Relaxed structures from a DFT study of the reaction O-H* + ZrCp(NMe2)3 → O-Zr(C5H5)(NMe2)2* + HNMe2 (first ligand exchange) on amorphous Ta2O5 with 4.7 OH per nm²

They can include metastable forms and reference structures, such as a clean host or a free molecule. Learned potentials proposed many of the starting structures, and made any amorphous part.

A slab (C9H28N2O66Ta24Zr), relaxed in r2SCAN+rVV10 with the first 49 atoms held:
130
Lattice="11.1278 0 0 -0.443 11.4116 0 0 0 32.5" pbc="T T F"
H 3.724 9.519 6
H 2.882 7.387 6.176
O 2.842 9.295 6.318
O 2.924 6.495 6.567
H 0.595 9.244 6.573
H 1.854 0.684 7.546
O 0.745 9.534 7.479
H 6.773 5.905 7.679
O 9.882 7.999 7.74
O 7.698 6.181 7.752
O 4.599 10.291 7.785
O 2.536 0.328 8.125
O 4.84 5.154 8.054
Ta 2.679 9.712 8.248
Ta 3.183 6.081 8.387
O 7.596 0.341 8.471
O 9.711 10.951 8.577
H 5.228 4.593 8.747
O 1.61 5.16 8.701
O 10.525 2.332 8.774
O 10.202 5.142 8.752
Ta 9.133 6.652 8.841
O 3.209 7.957 8.753
Ta 5.841 0.005 9.033
O 1.934 2.64 8.963
Ta 10.502 9.309 9.037
O 4.866 1.625 9.154
Ta 9.224 1.087 9.33
Ta 0.371 3.85 9.551
O 7.918 2.576 9.663
O 1.227 9.525 9.707
Ta 3.028 1.444 9.814
O 8.508 8.423 9.819
O 3.427 10.754 9.916
O -0.254 7.551 10.129
O 3.652 5.793 10.381
O 8.093 5.995 10.474
O 5.946 4.169 10.618
O 5.814 10.594 10.649
Ta 7.89 4.029 10.814
O 9.86 3.814 10.904
O 9.649 0.663 11.041
O 5.704 8.032 10.97
O 10.435 9.963 11.014
O 1.763 1.004 11.234
O 3.557 2.826 11.165
O 1.224 3.877 11.188
Ta 7.494 7.897 11.373
O 2.809 8.551 11.393
Ta 4.337 4.612 11.55
Ta 0.811 8.479 11.523
Ta 4.383 9.51 11.609
Ta 0.212 0.015 12.232
O 1.249 6.731 12.321
O -0.041 2.038 12.545
O 7.721 9.387 12.477
O 3.784 11.166 12.53
O 8.009 3.543 12.595
Ta 1.962 2.702 12.721
O 1.005 10.01 12.704
O 10.28 8.081 12.752
O 5.393 5.526 12.857
Ta 10.049 3.594 12.988
O 2.942 4.577 12.977
O 10.021 5.432 12.983
O 7.735 6.816 12.99
O 4.832 8.941 13.332
O 3.565 2.234 13.652
O 9.685 11.114 13.696
O 1.59 0.867 13.781
O 0.816 3.913 13.868
Ta 1.717 5.879 13.879
Ta 3.436 0.317 14.09
Ta 9.657 7.001 14.1
Ta 8.178 10.156 14.188
O 6.687 11.272 14.235
Ta 6.522 5.916 14.314
O 3.048 7.071 14.286
O 9.403 3.1 14.727
O 0.182 6.628 14.926
O 2.832 9.973 14.935
O 8.677 8.461 14.967
O 8.345 5.621 15.132
O 6.254 4.244 15.215
Ta 4.1 8.551 15.151
O 5.673 7.178 15.272
O 4.704 0.75 15.503
Ta 7.955 3.626 15.821
O 2.329 5.292 16.008
Ta 6.404 0.153 16.104
O 5.292 9.726 16.061
O 7.306 1.935 16.181
O 7.96 10.673 16.195
H 2.7 6.12 16.405
H 1.601 5.005 16.57
O 3.406 7.779 16.805
H 8.201 10.038 16.875
H 0.996 9.628 16.987
H 3.396 0.002 17.405
O 8.464 4.125 17.581
H 6.348 8.09 17.609
C 1.417 9.889 17.947
O 6.303 0.064 17.989
C 2.455 10.823 18.161
H 8.385 3.504 18.311
H 5.648 10.613 18.48
H 4.697 6.271 18.648
C 6.56 8.376 18.641
Zr 3.458 8.564 18.628
H 7.462 9.012 18.629
H 3.537 5.012 19.049
H 6.824 7.474 19.212
N 5.44 9.096 19.239
C 1.103 9.298 19.192
C 4.017 5.922 19.438
H 0.366 8.526 19.355
C 2.764 10.831 19.544
N 3.04 6.941 19.793
H 3.967 0.031 20.007
C 1.933 9.887 20.183
H 4.643 5.638 20.295
H 1.57 5.586 20.462
C 5.763 9.452 20.613
H 6.635 10.122 20.655
C 2.126 6.472 20.802
H 1.404 7.246 21.058
H 4.927 9.961 21.094
H 6.003 8.563 21.216
H 1.938 9.641 21.235
H 2.655 6.183 21.723

A slab (C9H28N2O66Ta24Zr), relaxed in r2SCAN+rVV10 with the first 49 atoms held:
130
Lattice="11.1278 0 0 -0.443 11.4116 0 0 0 32.5" pbc="T T F"
H 3.724 9.519 6
H 2.882 7.387 6.176
O 2.842 9.295 6.318
O 2.924 6.495 6.567
H 0.595 9.244 6.573
H 1.854 0.684 7.546
O 0.745 9.534 7.479
H 6.773 5.905 7.679
O 9.882 7.999 7.74
O 7.698 6.181 7.752
O 4.599 10.292 7.785
O 2.536 0.328 8.125
O 4.84 5.154 8.054
Ta 2.679 9.712 8.248
Ta 3.183 6.081 8.387
O 7.596 0.341 8.471
O 9.711 10.951 8.577
H 5.228 4.592 8.747
O 1.61 5.16 8.701
O 10.525 2.332 8.774
O 10.202 5.142 8.752
Ta 9.133 6.652 8.841
O 3.209 7.957 8.753
Ta 5.841 0.005 9.033
O 1.934 2.64 8.963
Ta 10.502 9.309 9.037
O 4.866 1.625 9.154
Ta 9.224 1.087 9.33
Ta 0.372 3.85 9.551
O 7.918 2.576 9.663
O 1.227 9.526 9.707
Ta 3.028 1.444 9.814
O 8.508 8.423 9.819
O 3.427 10.754 9.916
O -0.254 7.551 10.128
O 3.652 5.792 10.381
O 8.093 5.994 10.474
O 5.946 4.169 10.618
O 5.814 10.594 10.649
Ta 7.89 4.029 10.814
O 9.86 3.814 10.904
O 9.649 0.663 11.041
O 5.704 8.032 10.97
O 10.435 9.963 11.014
O 1.763 1.004 11.234
O 3.557 2.826 11.165
O 1.224 3.877 11.188
Ta 7.494 7.897 11.373
O 2.809 8.551 11.393
Ta 4.327 4.611 11.549
Ta 0.808 8.433 11.543
Ta 4.377 9.512 11.608
Ta -0.213 11.408 12.218
O 1.224 6.768 12.411
O 7.699 9.409 12.469
O 3.763 11.197 12.515
O -0.048 2.034 12.563
O 8.006 3.509 12.593
Ta 1.949 2.717 12.714
O 10.197 8.097 12.699
O 0.99 9.986 12.723
O 5.363 5.525 12.88
Ta 10.029 3.586 13.002
O 2.924 4.592 12.954
O 9.968 5.427 12.975
O 7.689 6.824 12.987
O 4.821 8.995 13.344
O 3.567 2.273 13.677
O 9.692 11.11 13.693
O 1.615 0.87 13.77
O 0.797 3.923 13.844
Ta 1.745 5.834 14.008
Ta 3.461 0.365 14.08
Ta 9.654 7.008 14.064
O 3.083 7.131 14.232
Ta 8.192 10.148 14.163
O 6.685 11.279 14.247
Ta 6.472 5.966 14.321
O 9.429 3.209 14.789
O 0.145 6.659 14.91
O 8.665 8.478 14.96
O 2.882 10.048 14.999
O 8.318 5.696 15.121
Ta 4 8.531 15.136
O 6.25 4.332 15.299
O 5.681 7.275 15.275
O 4.796 0.775 15.477
O 2.303 5.277 15.837
Ta 7.995 3.8 15.886
Ta 6.516 0.343 16.059
O 7.336 2.03 16.194
O 5.382 9.695 16.163
O 7.976 10.724 16.179
H 1.754 4.64 16.302
H 6.038 9.118 16.578
H 2.965 6.879 16.731
O 3.361 7.772 16.778
H 8.332 10.24 16.929
H 7.922 7.424 16.952
O 8.379 4.309 17.604
H 5.132 2.873 17.831
H 3.707 4.899 17.912
O 6.376 0.164 17.975
C 7.656 7.443 18
H 5.425 7.455 17.964
H 5.619 10.79 18.428
C 6.347 7.469 18.532
C 5.515 3.141 18.824
H 6.547 2.764 18.882
C 4.091 5.068 18.926
H 9.647 7.361 19
N 5.445 4.581 19.05
H 4.038 6.135 19.135
C 8.569 7.395 19.085
Zr 7.362 5.185 19.184
H 4.943 2.586 19.578
H 3.427 4.545 19.629
C 6.452 7.436 19.946
C 7.824 7.403 20.289
H 10.004 5.015 20.38
H 5.626 7.426 20.642
N 8.108 4.213 20.826
C 9.505 4.41 21.146
H 10.044 3.454 21.198
H 8.229 7.369 21.289
H 6.378 3.293 21.561
C 7.429 3.419 21.824
H 7.881 2.421 21.914
H 9.639 4.921 22.113
H 7.476 3.889 22.818

A slab (C9H28N2O66Ta24Zr), relaxed in r2SCAN+rVV10 with the first 49 atoms held:
130
Lattice="11.1278 0 0 -0.443 11.4116 0 0 0 32.5" pbc="T T F"
H 3.724 9.519 6
H 2.882 7.387 6.176
O 2.842 9.295 6.318
O 2.924 6.495 6.567
H 0.595 9.244 6.573
H 1.854 0.684 7.546
O 0.745 9.534 7.479
H 6.773 5.905 7.679
O 9.882 7.999 7.74
O 7.698 6.181 7.752
O 4.599 10.291 7.785
O 2.536 0.328 8.125
O 4.84 5.154 8.054
Ta 2.679 9.712 8.248
Ta 3.183 6.081 8.387
O 7.596 0.341 8.471
O 9.711 10.951 8.577
H 5.228 4.593 8.747
O 1.61 5.16 8.701
O 10.525 2.332 8.774
O 10.202 5.142 8.752
Ta 9.133 6.652 8.841
O 3.209 7.957 8.753
Ta 5.841 0.005 9.033
O 1.934 2.64 8.963
Ta 10.502 9.309 9.037
O 4.866 1.625 9.154
Ta 9.224 1.087 9.33
Ta 0.371 3.85 9.551
O 7.918 2.576 9.663
O 1.227 9.525 9.707
Ta 3.028 1.444 9.814
O 8.508 8.423 9.819
O 3.427 10.754 9.916
O -0.254 7.551 10.129
O 3.652 5.793 10.381
O 8.093 5.995 10.474
O 5.946 4.169 10.618
O 5.814 10.594 10.649
Ta 7.89 4.029 10.814
O 9.86 3.814 10.904
O 9.649 0.663 11.041
O 5.704 8.032 10.97
O 10.435 9.963 11.014
O 1.763 1.004 11.234
O 3.557 2.826 11.165
O 1.224 3.877 11.188
Ta 7.494 7.897 11.373
O 2.809 8.551 11.393
Ta 4.324 4.607 11.546
Ta 0.817 8.418 11.543
Ta 4.374 9.522 11.607
Ta -0.206 11.399 12.218
O 1.232 6.731 12.372
O 7.711 9.404 12.475
O 3.764 11.223 12.507
O -0.054 2.026 12.563
O 7.999 3.512 12.591
Ta 1.937 2.721 12.715
O 10.233 8.093 12.729
O 0.998 9.981 12.718
O 2.92 4.607 12.95
O 5.372 5.505 12.885
Ta 10.027 3.582 12.998
O 9.96 5.429 12.979
O 7.704 6.831 12.992
O 4.828 9.032 13.346
O 3.55 2.31 13.715
O 9.702 11.103 13.698
O 1.626 0.873 13.759
O 0.782 3.927 13.817
Ta 1.74 5.845 14.01
Ta 3.477 0.388 14.081
Ta 9.668 6.997 14.077
O 2.98 7.269 14.193
Ta 8.201 10.148 14.171
Ta 6.48 5.969 14.316
O 6.711 11.298 14.258
O 9.41 3.2 14.777
O 0.168 6.616 14.94
O 8.682 8.472 14.964
O 2.879 10.099 15.028
O 8.323 5.7 15.124
Ta 3.98 8.562 15.128
O 5.648 7.276 15.23
O 6.251 4.353 15.336
O 4.83 0.8 15.464
O 2.481 5.188 15.722
H 3.086 4.442 15.782
Ta 8.005 3.803 15.897
Ta 6.532 0.348 16.076
O 7.347 2.042 16.238
O 5.385 9.711 16.173
O 7.987 10.718 16.192
H 5.988 9.119 16.643
H 3.04 6.855 16.719
O 3.393 7.762 16.769
H 7.957 7.515 16.895
H 8.313 10.206 16.938
O 8.466 4.338 17.587
H 5.578 6.653 17.807
C 7.636 7.511 17.927
O 6.368 0.177 17.992
C 6.392 7.027 18.414
H 5.552 10.825 18.436
H 5.676 4.11 18.669
C 8.397 7.946 19.034
H 9.405 8.334 18.994
Zr 8.086 5.38 19.315
H 5.826 2.5 19.366
C 5.788 3.569 19.618
H 0.207 4.134 19.665
H 9.72 3.43 19.781
C 6.386 7.176 19.821
H 4.879 3.759 20.207
C 7.629 7.73 20.206
N 6.989 3.988 20.318
C 10.412 4.137 20.258
N 9.831 5.473 20.339
H 0.544 6.498 20.38
H 5.577 6.905 20.482
C 10.739 6.409 20.955
H 10.287 7.397 21.023
H 7.935 7.952 21.218
H 10.637 3.738 21.256
H 7.179 2.24 21.475
C 7.143 3.332 21.593
H -0.118 6.088 21.97
H 8.066 3.655 22.078
H 6.307 3.558 22.272
